Relaxed structures: amorphous SiO2/HfO2 with an oxide layer of 75% W and 25% Ti

Each slab has the added oxide between SiO2 below and HfO2 above. Learned potentials melted, quenched and relaxed it. DFT then relaxed only its middle, for up to 12 steps.

A slab (Hf24O118Si24Ti2W6), relaxed in r2SCAN:
174
Lattice="10.5 0 0 0 10.5 0 0 0 31" pbc="T T F"
O 3.506 0.895 5.499
O 6.03 0.002 5.626
O 0.724 1.404 5.649
O 8.492 1.073 5.727
O 3.828 8.836 5.938
Si 4.524 10.298 6.162
Si 2.151 1.126 6.382
Si 9.848 1.529 6.506
O 1.508 7.546 6.499
Si 7.138 0.727 6.572
O 4.62 3.964 6.611
O 7.426 4.479 6.555
O 1.972 4.996 6.708
O 9.909 5.659 6.789
O 9.697 3.078 6.913
Si 2.565 8.672 6.982
O 6.497 2.115 7.142
O 1.912 10.171 7.104
Si 6.124 3.7 7.214
Si 0.924 6.165 7.173
O 2.488 2.455 7.278
Si 3.104 3.962 7.278
Si 8.919 4.444 7.261
O 4.598 0.019 7.8
O 9.974 0.565 7.819
O 7.571 10.186 7.755
O 3.237 8.404 8.457
Si 8.942 10.105 8.637
O 3.309 4.565 8.743
O 0.801 6.593 8.742
O 6.092 4.233 8.757
O 8.658 4.427 8.88
O 9.435 8.549 8.872
Si 4.135 9.627 9.085
Si 10.444 7.557 9.719
Si 7.327 4.434 9.805
O 5.47 9.095 9.852
O 8.747 0.358 10.051
O 3.274 10.426 10.224
Si 3.535 4.573 10.294
O 0.872 8.592 10.546
O 7.145 5.83 10.612
O 3.872 3.077 10.782
O 7.325 3.274 10.924
O 4.643 5.558 10.879
O 9.795 6.594 10.869
O 2.18 5.119 11.006
Si 5.882 9.048 11.431
Si 8.534 0.042 11.622
Si 5.931 6.08 11.665
O 7.439 9.353 11.673
Si 3.332 10.428 11.865
O 5.666 7.595 12.03
Si 0.674 9.039 12.096
O 9.971 10.118 12.24
O 4.837 9.969 12.252
O 7.889 1.266 12.423
Si 3.952 2.723 12.367
Si 7.113 2.671 12.428
Si 10.026 6.378 12.475
O 2.14 9.55 12.529
O 3.139 1.36 12.555
Si 2.104 5.061 12.609
O 5.515 2.589 12.727
O 0.517 5.138 12.903
O 0.262 7.742 12.988
O 3.042 3.85 13.147
O 6.141 5.378 13.108
O 8.634 6.081 13.188
O 2.754 6.393 13.37
O 7.851 3.559 13.565
Si 7.547 5.112 13.902
O 5.739 1.399 15.199
W 2.652 6.748 15.184
O 7.491 5.438 15.478
O 8.856 7.802 15.455
O 3 8.391 15.73
O 1.046 6.388 15.834
O 3.681 5.65 16.034
O 3.773 2.824 16.326
O 9.177 0.223 16.722
W 4.899 1.399 16.678
W 8.319 6.735 16.65
O 3.563 0.099 16.955
O 0.941 1.971 17.028
O 9.669 5.11 17.082
O 6.982 7.547 17.431
O 6.139 0.218 17.525
O 1.181 9.783 17.552
W 0.067 0.727 17.788
Hf 3.978 4.21 17.816
O 1.883 4.655 17.757
W 0.612 5.898 17.815
W 2.983 9.038 17.784
O 9.604 7.311 18.029
O 4.542 8.221 17.953
O 5.394 5.438 18.111
O 1.919 7.416 18.088
Ti 7.832 0.355 18.179
O 5.322 2.584 18.186
O 8.987 1.888 18.437
O 8.853 9.751 19.122
Hf 5.678 6.977 19.31
O 7.565 6.163 19.635
O 2.967 9.379 19.605
O 0.557 0.842 19.72
O 0.554 5.913 19.659
O 3.69 3.89 19.841
O 7.042 1.047 19.908
O 3.7 6.657 20.016
Hf 8.772 7.793 20.001
O 6.849 8.594 20.073
O 3.47 1.399 20.162
O 0.199 3.3 20.219
O 7.156 3.561 20.215
Hf 5.377 2.417 20.321
O 0.196 8.512 20.27
Hf 8.801 2.383 20.382
Hf 1.939 7.534 20.4
Ti 1.832 2.197 20.638
O 5.619 6.102 21.328
Hf 7.375 5.144 21.449
Hf 0.22 4.895 21.529
Hf 3.788 5.129 21.485
O 9.156 6.234 21.51
Hf 0.065 10.132 21.471
Hf 6.993 10.083 21.465
O 8.956 0.884 21.647
Hf 3.654 10.304 21.566
O 5.386 0.949 21.726
O 1.903 6.112 21.81
O 1.734 0.931 21.918
O 2.002 3.581 21.944
O 8.779 8.905 21.906
O 5.23 3.638 21.969
O 8.949 3.721 22.012
O 2.035 8.893 21.966
O 5.213 9.01 21.978
O 0.136 4.819 23.622
O 3.621 4.82 23.622
O 7.126 4.819 23.618
O 0.135 10.071 23.626
O 3.63 10.069 23.63
O 7.134 10.07 23.632
O 0.136 2.293 23.825
O 3.633 2.293 23.823
O 7.137 2.294 23.82
O 0.129 7.545 23.818
O 3.629 7.544 23.823
O 7.13 7.543 23.815
Hf 1.884 3.411 24.111
Hf 5.383 3.409 24.104
Hf 8.887 3.408 24.107
Hf 1.879 8.661 24.111
Hf 5.381 8.661 24.114
Hf 8.881 8.661 24.11
Hf 0.135 0.822 25.214
Hf 3.635 0.824 25.214
Hf 7.136 0.826 25.214
Hf 0.129 6.075 25.207
Hf 3.627 6.071 25.208
Hf 7.128 6.074 25.203
O 1.886 1.973 25.641
O 5.387 1.973 25.633
O 8.885 1.974 25.64
O 1.88 4.781 25.584
O 5.376 4.78 25.573
O 8.88 4.783 25.574
O 1.876 7.224 25.637
O 5.381 7.221 25.636
O 8.877 7.223 25.634
O 1.882 10.03 25.586
O 5.384 10.031 25.587
O 8.889 10.031 25.584

A slab (Hf24O118Si24Ti2W6), relaxed in r2SCAN:
174
Lattice="10.5 0 0 0 10.5 0 0 0 30" pbc="T T F"
O 4.682 3.587 5.168
O 5.248 6.187 5.246
O 3.889 1.062 5.252
O 7.399 4.626 5.28
O 4.439 8.883 5.342
O 2.062 2.992 5.605
O 0.279 1.008 5.685
Si 5.783 4.693 5.663
Si 3.622 2.554 5.891
O 9.86 3.636 5.856
O 8.658 9.953 5.941
O 9.553 6.292 6.014
Si 5.192 7.603 6.04
Si 4.602 10.347 6.049
O 6.201 0.14 6.217
Si 0.587 2.57 6.177
Si 8.778 4.847 6.18
O 6.732 8.081 6.317
O 0.325 8.695 6.452
Si 10.162 10.208 6.482
Si 7.301 9.563 6.72
Si 10.303 7.266 7.106
O 5.727 4.439 7.256
O 4.367 7.405 7.411
O 3.867 2.398 7.511
O 4.069 10.345 7.595
O 8.222 4.952 7.727
O 1.017 6.368 7.722
O 0.714 2.523 7.792
O 10.142 0.188 8.036
O 9.318 7.638 8.35
O 7.586 9.566 8.322
Si 6.739 4.906 8.414
Si 4.22 1.172 8.537
Si 10.347 1.604 8.803
O 6.021 6.218 8.928
Si 4.479 6.776 8.884
O 8.944 2.355 9.077
O 3.216 5.789 9.069
Si 1.607 6.001 9.233
O 5.695 1.266 9.257
Si 8.457 8.664 9.315
O 6.769 3.823 9.568
O 3.21 0.916 9.773
O 0.893 4.684 9.896
O 0.625 1.392 10.154
Si 8.083 3.146 10.192
O 4.741 7.699 10.222
O 7.528 7.782 10.293
O 9.136 9.791 10.287
O 1.458 7.173 10.382
O 8.937 4.358 10.837
Si 6.099 1.228 10.852
Si 6.151 7.359 11.02
O 7.458 2.042 11.189
Si 10.498 4.446 11.263
Si 3.438 0.82 11.393
O 6.349 10.238 11.411
O 6.261 5.807 11.532
Si 0.733 1.602 11.736
O 4.786 1.679 11.68
O 10.028 8.123 11.85
Si 0.808 7.189 11.883
Si 9.502 9.632 11.86
O 3.443 9.8 11.967
O 2.267 1.626 12.134
O 0.191 3.072 12.091
O 0.337 5.683 12.235
O 0.002 0.304 12.376
O 6.138 8.032 12.518
Si 6.721 9.513 12.815
O 8.313 9.638 12.93
O 6.024 3.562 13.221
W 5.68 5.22 13.226
O 1.616 7.824 13.16
O 3.935 5.477 13.278
Ti 2.982 9.19 13.678
O 6.176 10.037 14.231
O 3.213 0.424 14.36
O 3.379 3.271 14.487
O 3.979 8.024 14.489
O 9.683 7.22 14.646
O 5.882 5.811 14.946
O 1.804 6.011 15.104
W 0.785 7.474 15.168
W 3.836 1.843 15.318
O 1.691 9.184 15.288
O 5.581 1.709 15.415
Hf 3.909 6.126 15.456
O 8.434 4.147 16.003
W 6.123 10.099 16.128
O 6.729 8.542 16.495
O 0.438 2.979 16.627
O 3.46 4.667 16.744
O 4.37 9.993 16.65
O 3.22 2.002 17.023
O 0.7 7.754 16.992
O 7.168 0.643 17.14
O 3.714 7.316 17.145
Hf 2.595 8.984 17.213
W 9.484 3.849 17.302
Ti 1.99 3.955 17.456
O 0.374 5.184 17.528
O 8.789 2.636 18.51
O 2.458 10.377 18.683
O 8.806 5.175 18.794
O 5.525 2.629 18.897
O 2.077 2.831 18.91
O 2.253 5.36 18.978
O 5.609 5.436 19.009
Hf 0.37 6.698 19.04
O 9.089 7.767 19.039
O 2.079 7.917 19.01
O 5.452 0.172 19.083
O 5.693 7.897 19.128
O 8.89 10.331 19.08
Hf 7.18 1.38 19.165
Hf 3.783 1.551 19.165
Hf 3.942 6.724 19.306
Hf 7.325 6.725 19.389
Hf 5.534 4.035 20.457
Hf 9.055 3.991 20.546
W 9.186 9.317 20.472
Hf 2.064 9.434 20.499
Hf 5.578 9.357 20.544
O 7.324 2.938 20.625
Hf 1.973 4.048 20.561
O 0.263 8.235 20.621
O 3.777 2.963 20.7
O 0.23 3.052 20.723
O 3.797 8.258 20.714
O 0.262 5.588 20.785
O 7.518 8.311 20.809
O 3.667 0.316 20.934
O 7.284 0.277 20.942
O 0.157 0.069 20.979
O 3.842 5.516 20.968
O 7.333 5.538 20.98
O 2.025 4.373 22.609
O 5.524 4.373 22.609
O 9.019 4.375 22.612
O 2.035 9.623 22.605
O 5.536 9.622 22.61
O 9.03 9.625 22.606
O 2.027 1.652 22.799
O 5.529 1.651 22.806
O 9.028 1.655 22.803
O 2.029 6.901 22.803
O 5.531 6.902 22.805
O 9.03 6.902 22.804
Hf 0.278 0.54 23.085
Hf 3.778 0.538 23.089
Hf 7.279 0.538 23.092
Hf 0.278 5.789 23.092
Hf 3.779 5.789 23.09
Hf 7.278 5.787 23.093
Hf 2.025 3.124 24.192
Hf 5.525 3.126 24.195
Hf 9.025 3.125 24.196
Hf 2.032 8.376 24.191
Hf 5.533 8.375 24.196
Hf 9.032 8.375 24.193
O 0.277 1.977 24.616
O 3.773 1.98 24.615
O 7.277 1.978 24.62
O 0.271 4.42 24.566
O 3.774 4.423 24.567
O 7.268 4.42 24.57
O 0.282 7.229 24.619
O 3.78 7.232 24.615
O 7.282 7.228 24.62
O 0.281 9.671 24.558
O 3.783 9.674 24.567
O 7.284 9.671 24.568

A slab (Hf24O118Si24Ti2W6), relaxed in r2SCAN:
174
Lattice="10.5 0 0 0 10.5 0 0 0 30" pbc="T T F"
O 6.951 3.549 5.035
O 6.337 0.711 5.105
O 4.456 2.57 5.406
O 8.089 6.135 5.361
O 9.718 8.455 5.418
Si 6.037 2.273 5.547
O 7.079 8.586 5.587
O 1.895 8.942 5.569
O 0.237 0.528 5.712
O 2.039 2.406 6.042
Si 7.242 4.876 6.008
Si 8.378 7.651 5.953
Si 0.393 9.435 6.011
Si 6.135 9.835 6.026
O 3.613 6.975 6.097
O 4.548 9.423 6.077
O 5.799 5.492 6.401
Si 3.227 8.515 6.424
O 9.952 2.892 6.533
Si 0.662 1.818 6.618
Si 3.451 2.865 6.661
O 3.433 4.455 6.944
Si 4.321 5.8 6.967
O 6.229 2.314 7.144
O 8.01 4.345 7.352
O 8.595 7.397 7.54
O 6.647 10.227 7.524
O 0.296 9.447 7.624
Si 8.977 3.139 7.816
O 2.76 8.645 7.998
Si 6.831 1.205 8.145
O 3.767 2.085 8.079
O 0.946 1.65 8.229
O 8.358 1.677 8.247
O 4.397 6.359 8.464
Si 1.286 8.733 8.686
O 0.512 7.299 8.862
Si 9.374 7.355 8.969
O 9.806 3.401 9.202
O 5.905 1.251 9.468
Si 4.366 1.781 9.537
Si 0.667 2.561 9.538
O 1.727 3.74 9.831
O 8.962 6.022 9.792
O 9.025 8.65 9.931
O 3.365 0.668 10.131
Si 4.33 6.402 10.065
O 1.381 9.47 10.106
O 4.4 3.081 10.483
O 5.628 5.521 10.514
O 2.863 5.936 10.629
O 4.611 7.884 10.683
Si 1.958 0.286 10.839
O 0.836 1.481 10.753
Si 1.866 4.73 11.113
Si 9.266 5.738 11.373
Si 8.619 8.589 11.511
O 7.02 8.781 11.516
O 0.304 5.13 11.562
O 7.883 5.013 11.941
Si 6.268 5.37 11.999
Si 5.559 8.252 11.961
Si 4.208 3.225 12.093
O 9.215 7.194 12.102
O 2.723 3.924 12.269
O 2.363 10.47 12.371
O 9.206 9.678 12.588
O 4.337 1.721 12.679
O 5.421 4.153 12.686
O 5.904 6.815 12.724
O 4.837 9.485 12.734
Si 3.818 0.222 13.072
W 8.938 9.795 14.465
O 3.647 0.302 14.656
O 8.559 0.925 14.763
O 7.578 8.802 15.014
O 8.863 5.728 15.398
O 3.106 6.183 15.467
O 10.342 9.336 15.494
O 6.057 3.842 15.92
Ti 7.316 5.266 16.124
O 1.454 2.613 16.186
O 2.521 8.986 16.243
O 6.356 6.77 16.391
Ti 3.646 10.297 16.357
O 5.273 9.388 16.622
O 4.421 1.619 16.903
O 1.088 4.899 16.91
W 2.551 6.008 17.054
W 6.781 8.492 17.103
Hf 9.889 5.945 17.152
W 5.76 2.675 17.284
O 0.941 7.294 17.281
Hf 0.849 9.338 17.335
O 10.266 0.721 17.426
O 7.203 1.727 17.42
O 7.901 9.885 17.372
O 8.204 4.614 17.593
O 8.576 7.465 17.606
O 2.193 0.482 17.662
W 1.087 2.055 17.737
O 3.636 4.716 17.784
O 3.533 7.401 18.101
O 10.169 2.969 18.558
Hf 8.734 0.616 18.829
O 6.378 8.218 18.812
O 5.452 3.295 18.973
O 10.11 9.186 19.036
O 2.159 2.668 19.299
O 9.927 5.883 19.288
O 2.02 9.024 19.433
O 2.08 5.904 19.567
Hf 8.661 4.136 19.666
O 7.459 5.838 19.685
Hf 8.552 7.669 19.683
O 7.865 2.265 19.753
Hf 3.514 4.262 19.845
W 3.215 7.643 19.888
O 7.958 9.655 19.991
O 4.441 6.117 20.209
O 5.247 0.711 20.303
O 10.231 0.844 20.396
O 4.445 8.619 20.69
Hf 0.662 9.521 20.891
Hf 6.2 2.291 20.996
Hf 0.653 5.868 21.02
Hf 6.239 9.633 21.028
Hf 0.962 2.35 21.06
O 10.151 4.026 21.073
O 10.066 7.677 21.149
Hf 6.157 5.725 21.153
O 4.89 3.915 21.277
O 2.158 4.135 21.49
O 7.44 4.119 21.508
O 2.127 7.51 21.502
O 7.134 7.614 21.481
O 1.935 0.608 21.562
O 7.297 0.716 21.733
O 0.903 2.383 23.188
O 6.151 2.383 23.195
O 0.903 5.884 23.189
O 6.152 5.883 23.195
O 0.903 9.382 23.19
O 6.153 9.382 23.195
O 3.43 2.378 23.39
O 8.678 2.378 23.39
O 3.43 5.878 23.389
O 8.679 5.879 23.39
O 3.431 9.378 23.387
O 8.681 9.377 23.391
Hf 2.318 0.628 23.674
Hf 7.567 0.627 23.679
Hf 2.318 4.128 23.673
Hf 7.566 4.128 23.679
Hf 2.317 7.628 23.673
Hf 7.567 7.628 23.679
Hf 4.903 2.377 24.78
Hf 10.155 2.377 24.774
Hf 4.902 5.877 24.779
Hf 10.154 5.878 24.775
Hf 4.902 9.376 24.778
Hf 10.155 9.376 24.777
O 0.95 0.632 25.147
O 0.95 4.129 25.145
O 0.951 7.631 25.147
O 3.758 0.627 25.201
O 6.198 0.63 25.151
O 9.01 0.627 25.202
O 3.757 4.129 25.201
O 6.199 4.13 25.153
O 9.01 4.128 25.201
O 3.757 7.628 25.2
O 6.198 7.631 25.153
O 9.009 7.627 25.203

A slab (Hf24O118Si24Ti2W6), relaxed in r2SCAN:
174
Lattice="10.5 0 0 0 10.5 0 0 0 30" pbc="T T F"
O 7.549 8.555 5.059
O 9.002 6.321 5.24
O 10.416 8.448 5.196
O 5.518 10.246 5.403
O 6.22 2.295 5.591
Si 8.935 7.883 5.6
O 3.552 1.296 5.701
O 8.865 1.651 5.784
O 2.268 9.375 5.812
O 0.997 1.225 5.929
O 2.024 6.709 5.853
O 0.493 4.634 5.999
Si 5.123 1.172 6.081
O 8.237 4.099 6.05
Si 1.264 8.144 6.1
Si 6.49 9.203 6.138
Si 2.34 0.419 6.335
Si 7.66 2.62 6.303
Si 9.44 5.14 6.269
Si 1.809 5.321 6.719
Si 10.136 1.412 6.754
O 3.163 4.462 7.022
O 5.609 8.139 6.994
O 8.773 8.165 7.209
O 7.305 10.165 7.186
O 9.89 0.076 7.632
O 0.75 8.021 7.649
O 5.156 1.197 7.719
O 9.471 5.821 7.746
O 10.246 2.674 7.782
O 2.434 0.303 7.945
O 7.465 2.416 7.907
Si 8.641 9.618 7.911
O 1.423 5.681 8.272
O 5.323 3.706 8.419
Si 4.047 4.688 8.414
O 4.529 6.225 8.425
Si 0.167 6.698 8.445
Si 5.025 7.752 8.469
Si 6.013 2.256 8.616
O 3.753 8.69 8.886
Si 2.904 9.989 9.225
Si 10.292 2.718 9.428
O 6.303 7.844 9.462
O 8.261 9.572 9.495
O 3.28 4.504 9.81
O 0.683 3.975 9.906
O 10.304 7.054 9.97
O 8.827 2.764 10.145
O 1.643 9.546 10.122
O 3.911 0.302 10.182
O 6.051 1.857 10.167
O 0.464 1.488 10.29
O 6.638 5.395 10.452
Si 7.227 8.722 10.456
Si 2.068 4.132 10.763
O 6.042 9.485 11.309
O 2.471 2.688 11.411
O 8.323 7.97 11.437
Si 9.899 7.483 11.486
Si 4.542 10.113 11.524
Si 5.721 2.066 11.749
Si 1.743 9.482 11.74
Si 1.156 1.826 11.754
Ti 8.806 2.482 11.934
O 5.231 3.613 11.995
O 1.737 5.094 12.011
W 6.594 4.893 12.066
O 0.503 8.511 12.115
O 3.339 9.135 12.09
O 8.297 4.314 12.252
O 1.535 0.435 12.446
O 4.775 0.951 12.418
O 9.31 0.714 12.501
O 7.142 1.988 12.49
O 0.173 2.936 12.572
O 10.002 6.254 12.564
O 6.132 6.385 12.986
W 0.52 4.985 13.542
O 7.325 9.948 13.802
W 9 0.468 14.305
O 6.677 4.264 14.326
O 1.431 6.334 14.489
O 1.836 4.018 14.611
O 9.632 4.609 14.639
O 8.916 2.186 14.765
O 10.492 10.308 14.771
Hf 5.926 6.095 15.012
O 5.138 8.111 15.001
O 4.073 5.493 15.069
O 7.626 7.566 15.099
Si 2.503 5.338 15.335
W 6.669 9.027 15.253
Ti 7.918 3.803 15.522
O 5.044 0.287 15.575
O 8.143 10.229 16.036
O 7.209 5.358 16.502
O 7.211 2.565 16.612
O 2.28 5.53 16.911
O 2.886 9.524 16.917
W 4.027 0.421 16.981
O 2.985 1.887 17.036
O 6.568 8.998 17.204
O 10.034 9.205 17.368
W 8.341 9.3 17.85
O 5.37 0.809 18.251
O 5.594 6.853 18.347
O 8.586 3.962 18.4
O 8.334 7.444 18.359
O 8.236 0.553 18.533
Hf 1.495 9.183 18.52
O 0.535 0.636 18.562
Hf 7.282 2.399 18.589
O 5.946 3.96 18.6
Hf 7.204 5.688 18.556
O 0.497 7.322 18.56
O 0.964 3.921 18.721
Hf 1.87 5.868 18.792
Hf 1.86 2.107 18.87
O 2.892 7.787 19.148
O 2.946 0.119 19.211
O 3.481 5.433 19.892
O 8.684 9.222 19.901
O 3.466 2.454 19.991
Hf 9.838 3.995 20.05
Hf 4.67 7.313 19.962
Hf 9.727 0.552 20.125
Hf 9.706 7.395 20.09
Hf 4.64 0.542 20.156
Hf 4.782 3.97 20.185
O 8.624 5.693 20.191
O 8.677 2.291 20.256
O 5.974 2.129 20.54
O 0.658 9.226 20.484
O 5.445 9.201 20.465
O 0.694 2.155 20.608
O 0.65 5.727 20.578
O 5.968 5.702 20.619
O 4.727 0.449 22.232
O 9.978 0.448 22.224
O 4.722 3.952 22.234
O 9.975 3.956 22.224
O 4.724 7.449 22.233
O 9.975 7.448 22.224
O 2.005 0.444 22.423
O 7.252 0.447 22.425
O 2.002 3.944 22.426
O 7.249 3.948 22.429
O 2.002 7.444 22.428
O 7.251 7.447 22.429
Hf 0.892 2.193 22.708
Hf 6.139 2.196 22.718
Hf 0.889 5.694 22.711
Hf 6.137 5.698 22.719
Hf 0.892 9.193 22.709
Hf 6.14 9.197 22.717
Hf 3.474 0.443 23.815
Hf 8.728 0.445 23.809
Hf 3.473 3.943 23.818
Hf 8.727 3.947 23.811
Hf 3.474 7.443 23.818
Hf 8.728 7.445 23.812
O 2.328 2.192 24.239
O 4.77 2.197 24.189
O 7.583 2.196 24.239
O 10.022 2.199 24.178
O 2.327 5.692 24.241
O 4.768 5.698 24.192
O 7.58 5.697 24.242
O 10.021 5.699 24.185
O 2.328 9.195 24.239
O 4.77 9.196 24.189
O 7.582 9.198 24.24
O 10.022 9.195 24.18

A slab (Hf24O118Si24Ti2W6), relaxed in r2SCAN:
174
Lattice="10.5 0 0 0 10.5 0 0 0 30" pbc="T T F"
O 5.884 4.93 5.11
O 6.747 2.186 5.197
O 7.482 9.965 5.263
O 4.007 6.961 5.395
O 6.456 7.503 5.408
O 4.28 2.982 5.559
O 2.08 8.963 5.603
O 2.395 1.121 5.679
O 1.597 6.34 5.732
Si 5.82 3.424 5.766
O 1.711 3.65 5.763
Si 5.43 6.338 5.838
Si 7.099 0.85 6.063
Si 2.645 7.499 6.084
O 8.898 7.745 6.121
Si 7.484 8.54 6.074
Si 2.865 2.581 6.199
O 9.919 5.189 6.182
Si 1.023 4.974 6.374
Si 1.762 10.338 6.433
O 0.201 0.15 6.763
O 5.765 0.5 6.963
Si 9.241 6.435 7.011
O 8.332 1.097 7.083
O 6.34 3.605 7.307
O 5.428 6.012 7.453
O 7.07 8.876 7.622
O 7.943 5.783 7.703
O 2.886 7.628 7.689
O 3.097 2.569 7.799
Si 9.657 0.679 7.893
O 2.472 10.2 7.877
O 1.308 4.886 7.976
Si 6.574 5.019 8.09
O 10.321 6.966 8.133
Si 6.027 9.979 8.213
Si 3.154 8.936 8.611
O 10.076 2.051 8.688
O 4.735 9.194 8.741
Si 0.467 5.761 9.057
O 9.535 10.085 9.127
Si 2.915 2.583 9.392
O 6.583 0.271 9.506
O 9.874 4.624 9.495
O 6.48 4.89 9.665
Si 10.421 3.116 9.812
O 3.079 1.081 9.957
O 1.52 3.15 9.966
O 4.017 3.498 10.132
O 2.466 8.992 10.079
O 1.265 6.225 10.365
O 6.947 2.546 10.779
Si 9.738 10.15 10.768
Si 2.287 10.452 10.796
Si 6.909 0.939 10.947
O 0.721 0.353 10.97
Si 6.752 4.136 11.063
O 9.76 2.742 11.223
O 8.38 0.344 11.368
Si 4.006 3.848 11.733
O 8.086 4.743 11.734
O 9.998 8.809 11.697
Si 1.457 5.735 11.923
O 5.732 0.623 12.047
O 5.487 4.419 12.039
O 2.855 4.928 12.037
O 3.104 10.412 12.19
Si 9.381 3.919 12.274
O 0.189 4.853 12.401
O 3.83 2.456 12.568
Si 4.281 0.907 12.735
O 1.427 7.054 12.873
O 6.681 7.886 12.869
Ti 0.184 8.312 13.31
O 8.919 3.207 13.613
O 9.265 7.239 13.951
O 4.246 0.491 14.325
W 7.504 7.622 14.332
O 9.874 9.77 14.307
O 1.855 9.096 14.633
O 2.394 4.264 14.732
O 4.455 8.264 15.148
O 6.731 6.38 15.344
O 7.549 9.123 15.297
W 3.424 9.608 15.297
O 7.652 1.229 15.492
Hf 8.829 2.954 15.525
O 4.975 4.54 15.48
O 10.316 4.479 15.512
W 8.989 0.027 15.743
O 10.17 1.404 15.803
W 3.308 4.572 16.175
O 7.3 4.057 16.318
W 6.178 5.286 16.94
O 1.818 5.636 17.007
O 3.379 10.024 17.059
O 3.168 3.104 17.156
W 0.139 4.896 17.219
O 4.373 6.086 17.25
O 9.118 9.937 17.439
O 9.398 3.357 17.508
O 9.729 6.372 17.604
O 7.126 6.342 18.012
O 5.63 4.254 18.418
O 0.614 4.102 18.862
O 4.982 1.234 18.968
O 2.36 8.252 19.049
O 4.897 8.451 19.005
O 7.735 1.332 19.105
O 2.469 1.359 19.13
Hf 3.751 6.759 19.133
O 7.574 8.582 19.14
Hf 3.82 2.931 19.207
Hf 3.693 10.118 19.184
O 3.043 4.855 19.356
Hf 8.805 6.909 19.404
Ti 8.697 10.164 19.356
Hf 9.148 2.925 19.543
O 8.312 4.814 19.583
O 10.115 0.945 19.689
O 9.943 8.747 19.845
O 0.069 6.373 20.397
O 5.252 6.431 20.486
Hf 6.298 1.325 20.591
Hf 1.386 4.794 20.629
Hf 6.526 4.76 20.558
Hf 1.172 8.162 20.642
Hf 6.207 8.384 20.604
Hf 1.243 1.442 20.691
O 5.258 3.151 20.684
O 5.074 10.107 20.865
O 0.036 3.143 21.012
O 2.214 10.043 21.002
O 2.592 3.026 21.062
O 7.718 2.957 21.114
O 2.515 6.606 21.108
O 7.676 6.728 21.095
O 7.705 10.149 21.079
O 6.565 8.319 22.749
O 1.316 1.331 22.752
O 6.567 1.329 22.754
O 1.312 4.819 22.762
O 6.563 4.818 22.756
O 1.314 8.317 22.751
O 3.84 1.322 22.943
O 3.836 8.315 22.94
O 9.088 8.323 22.947
O 9.09 1.325 22.95
O 3.837 4.818 22.956
O 9.088 4.822 22.959
Hf 2.72 3.069 23.242
Hf 7.972 3.072 23.244
Hf 2.72 6.566 23.241
Hf 7.972 6.571 23.238
Hf 2.725 10.069 23.229
Hf 7.975 10.073 23.237
Hf 0.06 1.323 24.337
Hf 5.306 1.318 24.333
Hf 0.056 4.821 24.345
Hf 5.308 4.816 24.339
Hf 0.056 8.322 24.334
Hf 5.305 8.316 24.328
O 1.348 3.068 24.715
O 6.596 3.07 24.713
O 1.347 6.573 24.713
O 6.596 6.57 24.705
O 1.348 10.073 24.696
O 6.596 10.07 24.701
O 4.157 3.064 24.768
O 9.409 3.071 24.772
O 4.158 6.571 24.765
O 9.407 6.577 24.767
O 4.157 10.066 24.754
O 9.409 10.072 24.765
